Relaxed point defects in MgZn3Li4N4 (P-43m)

Each is one defect in a periodic cell, named by the atoms that it adds and removes. Nearby atoms may have rearranged, and its site needn't be the most stable one. Unless it was free, the lattice is the bulk crystal's, which may come from another functional.

One N vacancy (Li32Mg8N31Zn24, charge +3), loosely relaxed in r2SCAN:
95
Lattice="9.7692 0 0 0 9.7692 0 0 0 9.7692" pbc="T T T"
Mg 4.874 0.006 0.004
Li 7.243 0.009 0.007
Li 4.971 2.429 0
Mg 9.768 4.886 0.009
Li 0.031 7.248 0.001
N 6.09 1.217 1.215
N 3.638 3.645 1.202
N 8.565 3.648 1.219
N 1.213 6.1 1.215
N 6.097 6.105 1.219
N 3.641 8.572 1.214
N 8.565 8.574 1.231
Li 4.971 0.002 2.427
Zn 4.872 2.431 2.429
Li 7.228 2.427 2.424
Zn 2.441 4.874 2.425
Li 4.889 4.871 2.45
Li 0.02 4.962 2.434
Li 2.425 7.225 2.425
Li 7.329 7.328 2.445
Zn 9.764 7.315 2.432
Zn 7.316 9.766 2.436
Li 2.478 2.476 2.475
Zn 7.312 4.904 2.462
Zn 4.9 7.306 2.466
Li 9.693 9.683 2.504
Zn 9.548 2.633 2.632
Zn 2.635 9.544 2.639
N 3.638 1.206 3.645
N 8.564 1.22 3.647
N 1.195 3.648 3.648
N 6.085 3.664 3.661
N 3.655 6.092 3.658
N 8.558 6.107 3.664
N 1.208 8.574 3.651
N 6.098 8.566 3.666
Mg -0.001 0.011 4.884
Zn 2.442 2.426 4.874
Li 4.891 2.453 4.869
Zn 7.312 2.464 4.902
Li 2.445 4.865 4.864
Mg 4.879 4.89 4.888
Li 7.32 4.89 4.888
Mg 9.754 4.897 4.896
Li 0.011 7.328 4.872
Zn 2.473 7.302 4.903
Li 4.912 7.329 4.892
Zn 7.336 7.325 4.887
Mg 4.883 9.767 4.89
Li 7.322 9.761 4.875
Li 0.021 2.435 4.962
Li 2.424 9.765 4.97
N 1.213 1.216 6.102
N 6.098 1.222 6.102
N 3.655 3.66 6.091
N 8.558 3.666 6.105
N 1.218 6.105 6.102
N 6.098 6.105 6.103
N 3.662 8.564 6.105
N 8.563 8.567 6.098
Li 0.029 0.004 7.247
Li 2.425 2.427 7.224
Li 7.329 2.447 7.326
Zn 9.764 2.435 7.312
Zn 4.9 2.467 7.304
Li 0.012 4.874 7.326
Zn 2.471 4.904 7.3
Li 4.911 4.894 7.326
Zn 7.335 4.89 7.322
Li 2.447 7.327 7.325
Zn 4.886 7.329 7.327
Li 7.32 7.32 7.318
Zn 9.748 7.309 7.307
Zn 2.452 9.765 7.32
Li 4.901 9.765 7.321
Zn 7.322 9.754 7.31
N 3.641 1.216 8.57
N 8.564 1.234 8.571
N 1.208 3.652 8.573
N 6.098 3.668 8.564
N 3.661 6.107 8.561
N 8.563 6.1 8.564
N 1.228 8.575 8.572
N 6.095 8.569 8.566
Zn 2.633 2.639 9.543
Mg 9.57 9.578 9.577
Li 9.694 2.504 9.681
Li 2.499 9.692 9.691
Zn 7.316 2.438 9.764
Mg 4.883 4.892 9.765
Li 7.322 4.877 9.759
Li 2.423 4.97 9.764
Zn 2.452 7.321 9.763
Li 4.902 7.323 9.762
Zn 7.323 7.312 9.751

One N vacancy (Li64Mg16N63Zn48, charge +1), relaxed in r2SCAN:
191
Lattice="9.7692 9.7692 0 9.7692 0 -9.7692 0 9.7692 -9.7692" pbc="T T T"
N 13.427 13.429 -18.328
N 15.868 15.87 -18.323
N 18.328 18.331 -18.318
Li 14.659 14.652 -17.088
Li 17.092 17.095 -17.092
Li 9.699 9.7 -17.02
Li 12.256 12.26 -17.048
N 10.983 8.565 -15.873
N 8.564 10.985 -15.875
N 13.428 10.978 -15.877
N 10.976 13.43 -15.877
N 15.864 13.437 -15.868
N 13.435 15.867 -15.87
N 18.325 15.868 -15.868
N 15.865 18.327 -15.868
Mg 9.767 4.885 -14.651
Zn 7.328 7.325 -14.652
Li 9.769 7.329 -14.66
Li 7.322 9.762 -14.661
Li 14.659 12.217 -14.661
Li 17.092 14.649 -14.663
Li 12.211 14.651 -14.661
Li 14.656 17.1 -14.663
Mg 9.771 9.777 -14.629
Li 12.207 9.766 -14.636
Mg 14.651 9.768 -14.65
Li 9.773 12.215 -14.636
Zn 12.21 12.206 -14.629
Mg 14.649 14.656 -14.65
N 10.986 6.101 -13.437
N 8.555 8.556 -13.435
N 13.436 8.554 -13.435
N 6.1 10.988 -13.437
N 10.985 10.987 -13.429
N 15.868 10.984 -13.437
N 8.553 13.438 -13.434
N 13.434 13.435 -13.438
N 18.324 13.436 -13.436
N 10.982 15.869 -13.437
N 15.868 15.869 -13.436
N 13.435 18.325 -13.436
Zn 7.329 4.886 -12.214
Li 9.77 4.883 -12.21
Li 7.325 7.33 -12.21
Zn 9.771 7.328 -12.212
Li 12.209 7.333 -12.208
Li 4.889 9.763 -12.21
Zn 7.331 9.773 -12.212
Li 9.774 9.768 -12.195
Zn 12.214 9.77 -12.204
Li 14.654 9.767 -12.207
Li 7.33 12.212 -12.208
Zn 9.767 12.212 -12.204
Li 12.208 12.212 -12.2
Zn 14.65 12.206 -12.214
Li 17.092 12.216 -12.215
Li 9.773 14.648 -12.207
Li 14.656 14.649 -12.208
Zn 12.209 14.653 -12.214
Li 12.212 17.095 -12.214
Zn 14.653 17.095 -12.214
N 10.985 3.665 -10.972
N 8.556 6.101 -10.98
N 13.438 6.102 -10.983
N 6.098 8.559 -10.978
N 10.982 8.559 -10.978
N 15.868 8.557 -10.98
N 3.661 10.988 -10.972
N 8.556 10.985 -10.979
N 13.436 10.985 -10.98
N 18.328 10.987 -10.975
N 6.099 13.44 -10.982
N 10.982 13.439 -10.979
N 15.865 13.438 -10.979
N 8.555 15.87 -10.981
N 13.436 15.868 -10.979
N 10.984 18.332 -10.974
Li 9.701 2.516 -9.838
Mg 4.879 4.886 -9.763
Li 7.321 4.883 -9.776
Mg 9.771 4.906 -9.761
Li 12.208 4.906 -9.779
Mg 14.65 4.888 -9.77
Li 4.889 7.329 -9.775
Zn 7.33 7.328 -9.767
Li 9.774 7.343 -9.776
Zn 12.213 7.336 -9.769
Li 14.653 7.333 -9.777
Li 2.509 9.703 -9.837
Mg 4.901 9.777 -9.76
Li 7.335 9.768 -9.776
Mg 9.768 9.776 -9.761
Li 12.205 9.77 -9.774
Mg 14.644 9.772 -9.766
Li 17.074 9.767 -9.778
Li 4.909 12.215 -9.778
Zn 7.338 12.211 -9.769
Li 9.775 12.213 -9.773
Zn 12.208 12.207 -9.766
Li 14.64 12.214 -9.777
Zn 17.066 12.206 -9.77
Li 7.325 14.648 -9.778
Li 12.206 14.637 -9.777
Mg 9.765 14.651 -9.766
Li 9.773 17.081 -9.779
Zn 12.208 17.068 -9.768
N 8.563 3.662 -8.553
N 6.099 6.1 -8.553
N 10.985 6.107 -8.55
N 3.66 8.564 -8.553
N 8.555 8.557 -8.551
N 13.435 8.556 -8.551
N 6.106 10.987 -8.55
N 10.984 10.986 -8.55
N 15.862 10.986 -8.551
N 8.554 13.437 -8.551
N 13.434 13.435 -8.551
N 10.984 15.863 -8.552
Li 7.299 2.443 -7.33
Zn 9.729 2.475 -7.295
Li 4.883 4.877 -7.327
Zn 7.322 4.893 -7.319
Li 9.773 4.906 -7.325
Zn 12.21 4.91 -7.336
Li 2.44 7.303 -7.33
Zn 4.892 7.319 -7.319
Li 7.33 7.333 -7.329
Zn 9.768 7.337 -7.33
Li 12.208 7.34 -7.328
Zn 14.649 7.326 -7.335
Zn 2.475 9.73 -7.293
Li 4.909 9.766 -7.326
Zn 7.338 9.771 -7.33
Li 9.775 9.77 -7.326
Zn 12.208 9.774 -7.334
Li 14.639 9.767 -7.326
Zn 17.065 9.77 -7.337
Zn 4.907 12.207 -7.335
Li 7.335 12.212 -7.328
Zn 9.769 12.206 -7.334
Li 12.204 12.209 -7.332
Zn 14.638 12.211 -7.33
Li 9.773 14.636 -7.326
Zn 12.212 14.641 -7.331
Zn 7.329 14.652 -7.334
Zn 9.769 17.065 -7.337
N 6.098 3.671 -6.097
N 3.669 6.1 -6.099
N 8.554 6.101 -6.098
N 6.098 8.556 -6.097
N 10.982 8.558 -6.098
N 8.555 10.985 -6.099
N 13.435 10.985 -6.1
N 10.982 13.438 -6.098
Mg 4.879 0.005 -4.882
Li 4.883 2.444 -4.898
Zn 7.323 2.451 -4.878
Li 2.437 4.877 -4.898
Mg 4.881 4.887 -4.882
Li 7.321 4.885 -4.89
Mg 9.761 4.886 -4.882
Zn 2.455 7.319 -4.876
Li 4.892 7.329 -4.89
Zn 7.328 7.326 -4.885
Li 9.773 7.333 -4.897
Zn 12.21 7.327 -4.887
Li 7.325 9.767 -4.897
Mg 9.765 9.771 -4.886
Li 12.206 9.767 -4.907
Zn 7.329 12.207 -4.887
Li 9.772 12.213 -4.907
Zn 12.213 12.21 -4.897
N 3.668 3.669 -3.667
N 6.1 6.101 -3.667
N 8.554 8.555 -3.666
N 10.984 10.986 -3.672
Li 2.44 2.443 -2.467
Zn 4.891 2.451 -2.452
Zn 2.455 4.895 -2.454
Zn 9.76 7.319 -2.453
Zn 7.322 9.763 -2.452
Li 9.772 9.766 -2.458
Zn 12.208 9.772 -2.473
Zn 9.769 12.205 -2.473
Li 4.892 4.885 -2.443
Zn 7.329 4.886 -2.447
Zn 4.883 7.326 -2.447
Li 7.323 7.327 -2.445
Zn 2.472 2.473 -0.036
Zn 7.323 7.32 -0.007
Mg 9.734 9.742 -0.028

One N vacancy (Li64Mg16N63Zn48, charge +2, atomic moments summing to 0.5 μB), relaxed in r2SCAN:
191
Lattice="9.7692 9.7692 0 9.7692 0 -9.7692 0 9.7692 -9.7692" pbc="T T T"
N 13.42 13.421 -18.332
N 15.866 15.867 -18.32
N 18.327 18.328 -18.311
Li 12.246 12.25 -17.058
Li 14.657 14.654 -17.09
Li 17.086 17.09 -17.091
Li 9.7 9.701 -17.035
N 10.978 8.565 -15.878
N 8.564 10.979 -15.879
N 13.421 10.971 -15.883
N 10.969 13.423 -15.881
N 15.858 13.433 -15.871
N 13.433 15.859 -15.871
N 18.323 15.867 -15.869
N 15.865 18.324 -15.868
Li 9.765 7.325 -14.66
Li 7.318 9.76 -14.659
Li 14.657 12.215 -14.66
Li 17.089 14.649 -14.665
Mg 19.533 14.65 -14.653
Li 12.208 14.653 -14.661
Li 14.653 17.097 -14.665
Zn 17.093 17.091 -14.651
Mg 9.77 9.774 -14.626
Li 12.197 9.77 -14.583
Li 9.775 12.205 -14.584
Zn 12.207 12.205 -14.626
Mg 14.653 14.655 -14.648
N 10.982 6.098 -13.438
N 8.552 8.552 -13.44
N 13.43 8.553 -13.433
N 6.097 10.983 -13.438
N 10.985 10.986 -13.422
N 15.866 10.986 -13.438
N 8.553 13.431 -13.434
N 13.432 13.432 -13.444
N 18.32 13.435 -13.436
N 10.986 15.867 -13.438
N 15.867 15.868 -13.437
N 13.434 18.322 -13.436
Li 9.765 4.886 -12.213
Li 7.323 7.327 -12.213
Zn 9.764 7.327 -12.214
Li 12.204 7.335 -12.205
Zn 14.648 7.326 -12.214
Li 4.889 9.761 -12.214
Zn 7.328 9.767 -12.214
Li 9.769 9.765 -12.198
Zn 12.209 9.771 -12.185
Li 14.648 9.767 -12.209
Li 7.331 12.208 -12.205
Zn 9.767 12.208 -12.185
Li 12.208 12.212 -12.198
Zn 14.647 12.207 -12.216
Li 17.086 12.216 -12.219
Li 9.771 14.645 -12.209
Li 14.653 14.649 -12.21
Zn 12.209 14.651 -12.216
Zn 17.093 14.657 -12.218
Li 12.213 17.091 -12.218
Zn 14.653 17.092 -12.218
N 10.978 3.657 -10.971
N 8.553 6.095 -10.982
N 13.432 6.101 -10.981
N 6.094 8.554 -10.981
N 10.978 8.556 -10.979
N 15.866 8.557 -10.979
N 3.656 10.98 -10.971
N 8.555 10.979 -10.98
N 13.435 10.984 -10.982
N 18.328 10.994 -10.975
N 6.099 13.433 -10.982
N 10.983 13.436 -10.982
N 15.865 13.436 -10.981
N 8.557 15.867 -10.979
N 13.435 15.867 -10.981
N 10.992 18.33 -10.974
Li 9.702 2.5 -9.839
Li 7.317 4.886 -9.78
Mg 9.769 4.907 -9.761
Li 12.196 4.959 -9.775
Li 4.889 7.324 -9.78
Zn 7.328 7.327 -9.773
Li 9.768 7.339 -9.779
Li 14.648 7.329 -9.778
Zn 12.209 7.355 -9.768
Li 2.496 9.705 -9.837
Mg 4.903 9.773 -9.763
Li 7.332 9.766 -9.779
Mg 9.767 9.771 -9.763
Li 12.199 9.777 -9.767
Mg 14.631 9.767 -9.767
Li 17.037 9.772 -9.773
Li 4.96 12.203 -9.774
Zn 7.355 12.208 -9.768
Li 9.779 12.206 -9.767
Zn 12.206 12.206 -9.77
Li 14.632 12.212 -9.781
Zn 17.059 12.205 -9.776
Li 7.322 14.645 -9.778
Mg 9.764 14.634 -9.768
Li 12.205 14.631 -9.781
Mg 14.646 14.65 -9.767
Li 9.776 17.043 -9.774
Zn 12.207 17.06 -9.776
N 8.562 3.655 -8.557
N 6.096 6.097 -8.554
N 10.984 6.112 -8.55
N 3.654 8.563 -8.556
N 8.553 8.554 -8.554
N 6.111 10.985 -8.55
N 10.983 10.984 -8.552
N 15.853 10.982 -8.554
N 8.551 13.434 -8.55
N 13.431 13.432 -8.553
N 10.981 15.854 -8.554
N 13.433 8.552 -8.55
Li 7.243 2.432 -7.339
Li 4.875 4.872 -7.327
Zn 7.313 4.898 -7.316
Zn 12.208 4.912 -7.337
Li 9.775 4.958 -7.333
Li 2.429 7.246 -7.338
Zn 4.896 7.311 -7.315
Li 7.331 7.334 -7.332
Li 12.208 7.341 -7.327
Zn 14.647 7.324 -7.334
Zn 9.768 7.355 -7.333
Li 4.96 9.771 -7.334
Zn 7.356 9.771 -7.333
Li 9.779 9.776 -7.332
Zn 12.206 9.769 -7.334
Li 14.632 9.763 -7.326
Zn 17.058 9.763 -7.337
Zn 4.909 12.206 -7.336
Li 7.337 12.212 -7.327
Zn 9.765 12.205 -7.335
Li 12.194 12.198 -7.341
Zn 14.616 12.206 -7.334
Li 9.766 14.63 -7.326
Zn 12.207 14.62 -7.334
Zn 7.326 14.651 -7.334
Zn 9.76 17.058 -7.337
Zn 9.607 2.579 -7.189
Zn 2.578 9.609 -7.188
N 6.096 3.665 -6.102
N 3.665 6.096 -6.102
N 8.554 6.1 -6.103
N 6.099 8.554 -6.103
N 10.983 8.553 -6.1
N 8.552 10.984 -6.1
N 13.434 10.981 -6.101
N 10.979 13.435 -6.101
Li 4.875 2.443 -4.903
Zn 7.314 2.453 -4.871
Li 2.436 4.872 -4.903
Mg 4.881 4.884 -4.882
Li 7.318 4.891 -4.884
Mg 9.757 4.891 -4.874
Zn 2.456 7.311 -4.871
Li 4.894 7.325 -4.884
Zn 7.328 7.326 -4.887
Li 9.771 7.329 -4.9
Zn 12.21 7.324 -4.888
Mg 4.887 9.76 -4.875
Li 7.323 9.767 -4.899
Mg 9.764 9.767 -4.9
Li 12.205 9.764 -4.913
Mg 14.646 9.768 -4.884
Zn 7.326 12.207 -4.888
Li 9.767 12.211 -4.913
Zn 12.208 12.207 -4.918
N 3.663 3.663 -3.669
N 6.099 6.1 -3.667
N 8.555 8.556 -3.667
N 10.981 10.981 -3.681
Li 2.429 2.432 -2.523
Zn 4.896 2.455 -2.461
Zn 2.457 4.899 -2.461
Zn 9.759 7.314 -2.457
Zn 7.317 9.761 -2.457
Li 9.776 9.77 -2.494
Zn 12.207 9.764 -2.48
Zn 9.761 12.204 -2.481
Li 4.895 4.891 -2.444
Zn 7.328 4.882 -2.445
Li 7.319 7.323 -2.447
Zn 2.577 2.579 -0.158
Mg 9.662 9.665 -0.101
Mg 4.886 4.891 -0.006
Zn 7.317 7.315 -0.007

One N vacancy (Li32Mg8N31Zn24, charge +2, atomic moments summing to 0.4 μB), relaxed in HSE06:
95
Lattice="9.7692 0 0 0 9.7692 0 0 0 9.7692" pbc="T T T"
Mg 4.876 0.003 0.002
Li 7.268 0.003 0.002
Mg 9.767 4.886 0.006
N 6.093 1.217 1.215
N 3.641 3.647 1.207
N 8.561 3.653 1.215
N 1.214 6.102 1.214
N 6.097 6.101 1.216
N 3.649 8.568 1.215
N 8.559 8.567 1.225
Zn 4.869 2.431 2.429
Li 7.241 2.429 2.427
Zn 2.439 4.872 2.426
Li 4.889 4.872 2.446
Li 0.015 4.951 2.432
Li 2.43 7.244 2.426
Li 7.327 7.327 2.442
Zn 9.766 7.325 2.43
Li 4.957 9.765 2.426
Zn 7.325 9.766 2.434
Li 2.457 2.459 2.458
Zn 7.317 4.895 2.454
Zn 4.893 7.309 2.456
Li 9.722 9.718 2.488
Zn 9.591 2.595 2.593
Zn 2.589 9.598 2.592
N 3.641 1.208 3.645
N 1.201 3.649 3.648
N 8.561 1.217 3.651
N 6.085 3.662 3.66
N 3.655 6.09 3.656
N 8.557 6.107 3.661
N 1.212 8.569 3.655
N 6.098 8.562 3.664
Mg 9.767 0.007 4.884
Li 0.015 2.433 4.949
Zn 2.439 2.428 4.87
Li 4.889 2.447 4.87
Zn 7.317 2.456 4.893
Li 2.439 4.869 4.867
Mg 4.877 4.887 4.885
Li 7.319 4.888 4.886
Mg 9.759 4.89 4.889
Li 0.01 7.326 4.872
Zn 2.462 7.308 4.892
Li 4.906 7.326 4.89
Zn 7.335 7.327 4.884
Mg 4.88 9.767 4.885
Li 7.32 9.767 4.877
Li 2.425 9.762 4.953
N 1.214 1.216 6.101
N 6.097 1.218 6.099
N 3.655 3.658 6.089
N 8.557 3.663 6.105
N 1.219 6.101 6.1
N 6.099 6.104 6.102
N 3.659 8.56 6.104
N 8.559 8.562 6.099
Li 2.43 2.428 7.242
Li 4.9 0.001 7.32
Li 7.327 2.444 7.325
Zn 9.766 2.432 7.323
Zn 4.893 2.458 7.308
Li 0.01 4.874 7.325
Zn 2.462 4.894 7.306
Li 4.906 4.892 7.324
Zn 7.335 4.886 7.325
Li 2.44 7.325 7.323
Zn 4.881 7.33 7.328
Li 7.319 7.322 7.32
Zn 9.756 7.314 7.312
Li 0.026 9.766 7.271
Zn 2.449 9.765 7.328
Zn 7.327 9.76 7.315
N 3.649 1.217 8.566
N 8.559 1.227 8.565
N 1.212 3.657 8.568
N 6.099 3.666 8.56
N 3.659 6.106 8.558
N 8.559 6.101 8.56
N 1.221 8.567 8.566
N 6.096 8.564 8.563
Zn 2.589 2.594 9.596
Li 9.722 2.49 9.716
Li 2.481 9.725 9.724
Mg 9.647 9.654 9.652
Li 4.957 2.428 9.764
Zn 7.325 2.436 9.764
Mg 4.88 4.887 9.765
Li 7.319 4.878 9.765
Li 2.425 4.955 9.761
Li 0.026 7.273 9.764
Zn 2.449 7.33 9.763
Li 4.901 7.322 9.768
Zn 7.328 7.317 9.758

One N vacancy (Li32Mg8N31Zn24, charge +1), loosely relaxed in HSE06:
95
Lattice="9.7692 0 0 0 9.7692 0 0 0 9.7692" pbc="T T T"
Mg 4.894 0.003 0.002
Mg 0 4.905 0.004
N 6.094 1.219 1.218
N 3.651 3.657 1.209
N 8.562 3.659 1.214
N 1.216 6.104 1.217
N 6.097 6.098 1.214
N 3.656 8.564 1.215
N 8.557 8.565 1.219
Zn 4.887 2.434 2.432
Li 7.303 2.436 2.436
Li 0.012 4.893 2.439
Zn 2.445 4.894 2.431
Li 4.892 4.872 2.446
Zn 7.326 4.889 2.446
Zn 0 7.309 2.428
Li 2.442 7.31 2.436
Zn 4.89 7.316 2.444
Li 7.33 7.327 2.442
Li 4.894 9.758 2.438
Zn 7.306 9.768 2.431
Li 2.483 2.489 2.486
Zn 9.716 2.483 2.483
Zn 2.474 9.726 2.475
Li 9.697 9.7 2.518
N 3.651 1.212 3.655
N 8.56 1.215 3.658
N 1.206 3.658 3.657
N 6.095 3.667 3.665
N 3.662 6.1 3.662
N 8.553 6.103 3.665
N 1.213 8.567 3.659
N 6.095 8.557 3.664
Mg 0 0.006 4.904
Li 0.011 2.441 4.893
Zn 2.445 2.431 4.891
Li 4.892 2.448 4.871
Zn 7.326 2.447 4.889
Li 2.44 4.871 4.87
Mg 4.879 4.888 4.885
Li 7.323 4.882 4.881
Mg 9.762 4.889 4.886
Zn 2.45 7.316 4.887
Li 4.894 7.328 4.879
Zn 7.327 7.325 4.885
Li 9.768 7.329 4.868
Li 2.439 9.757 4.889
Mg 4.881 9.766 4.885
Li 7.324 9.767 4.872
N 1.215 1.22 6.102
N 6.097 1.215 6.097
N 3.661 3.665 6.097
N 8.553 3.667 6.102
N 1.218 6.101 6.098
N 6.096 6.103 6.101
N 3.661 8.557 6.1
N 8.553 8.557 6.1
Zn 2.443 -0.001 7.309
Zn 0 2.431 7.309
Li 2.441 2.439 7.307
Zn 4.889 2.447 7.314
Li 7.329 2.444 7.326
Li 0 4.872 7.327
Zn 2.451 4.89 7.314
Li 4.895 4.882 7.325
Zn 7.328 4.887 7.324
Li 2.441 7.327 7.325
Zn 4.882 7.326 7.324
Li 7.324 7.325 7.323
Zn 9.762 7.317 7.313
Li 0.008 9.757 7.323
Li 4.891 9.767 7.325
Zn 7.326 9.764 7.316
N 3.656 1.217 8.563
N 8.557 1.221 8.563
N 1.213 3.662 8.566
N 6.096 3.667 8.555
N 3.662 6.102 8.555
N 8.554 6.102 8.554
N 1.215 8.564 8.562
N 6.099 8.558 8.557
Zn 2.476 2.478 9.723
Li 9.698 2.519 9.699
Li 2.511 9.703 9.7
Mg 9.732 9.737 9.736
Li 4.897 2.439 9.757
Zn 7.307 2.431 9.767
Li 2.439 4.892 9.756
Mg 4.881 4.886 9.765
Li 7.325 4.871 9.766
Li 0.011 7.325 9.753
Zn 2.445 7.312 9.766
Li 4.894 7.326 9.763
Zn 7.328 7.316 9.762
Li 7.321 9.756 9.757

One N vacancy (Li32Mg8N31Zn24, charge +3), loosely relaxed in HSE06:
95
Lattice="9.7692 0 0 0 9.7692 0 0 0 9.7692" pbc="T T T"
Mg 4.878 0.007 0.005
Li 7.237 0.013 0.011
Li 4.971 2.429 0.001
Mg -0.001 4.884 0.009
Li 0.035 7.244 0.004
N 6.091 1.22 1.218
N 3.633 3.638 1.211
N 8.569 3.636 1.213
N 1.215 6.098 1.216
N 6.101 6.106 1.222
N 3.63 8.579 1.211
N 8.563 8.571 1.235
Li 4.972 0.002 2.427
Zn 4.881 2.433 2.432
Li 7.226 2.428 2.425
Zn 2.441 4.881 2.426
Li 4.891 4.872 2.45
Li 0.018 4.961 2.433
Li 2.424 7.224 2.424
Li 7.327 7.328 2.447
Zn 9.766 7.308 2.432
Zn 7.31 9.767 2.435
Li 2.5 2.497 2.496
Zn 7.314 4.899 2.461
Zn 4.896 7.308 2.463
Li 9.679 9.667 2.51
Zn 9.53 2.654 2.651
Zn 2.654 9.529 2.66
N 3.633 1.211 3.635
N 8.569 1.214 3.634
N 1.204 3.639 3.636
N 1.207 8.578 3.639
N 6.085 3.662 3.661
N 3.652 6.092 3.654
N 8.558 6.11 3.661
N 6.1 8.564 3.664
Mg 0 0.01 4.883
Mg 4.883 0 4.891
Zn 2.442 2.428 4.878
Li 4.891 2.45 4.871
Zn 7.315 2.462 4.898
Li 2.442 4.866 4.865
Mg 4.88 4.892 4.89
Li 7.321 4.89 4.889
Mg 9.759 4.893 4.892
Li 0.012 7.33 4.872
Zn 2.47 7.304 4.898
Li 4.911 7.327 4.893
Zn 7.336 7.327 4.887
Li 7.323 9.762 4.876
Li 0.019 2.436 4.958
Li 2.423 9.766 4.966
N 1.215 1.219 6.095
N 6.101 1.224 6.106
N 3.653 3.656 6.09
N 8.558 3.663 6.107
N 1.22 6.106 6.105
N 6.105 6.109 6.108
N 3.658 8.561 6.107
N 8.563 8.566 6.103
Li 0.034 0.007 7.241
Li 2.424 2.426 7.222
Li 7.328 2.448 7.327
Zn 9.766 2.433 7.306
Zn 4.896 2.466 7.307
Li 0.012 4.874 7.329
Zn 2.471 4.9 7.302
Li 4.91 4.894 7.326
Zn 7.337 4.889 7.325
Li 2.445 7.327 7.326
Zn 4.885 7.33 7.328
Li 7.32 7.323 7.321
Zn 9.753 7.311 7.308
Zn 2.448 9.768 7.312
Li 4.899 9.765 7.323
Zn 7.321 9.757 7.311
N 3.631 1.212 8.577
N 8.564 1.236 8.57
N 1.207 3.642 8.576
N 6.1 3.665 8.563
N 3.658 6.109 8.56
N 8.564 6.105 8.565
N 1.233 8.574 8.574
N 6.097 8.568 8.566
Zn 2.655 2.663 9.527
Mg 9.562 9.573 9.569
Li 9.678 2.513 9.665
Li 2.505 9.678 9.677
Zn 7.31 2.437 9.764
Mg 4.883 4.891 9.767
Li 7.322 4.878 9.759
Li 2.423 4.968 9.765
Zn 2.45 7.314 9.766
Li 4.9 7.324 9.764
Zn 7.321 7.313 9.755
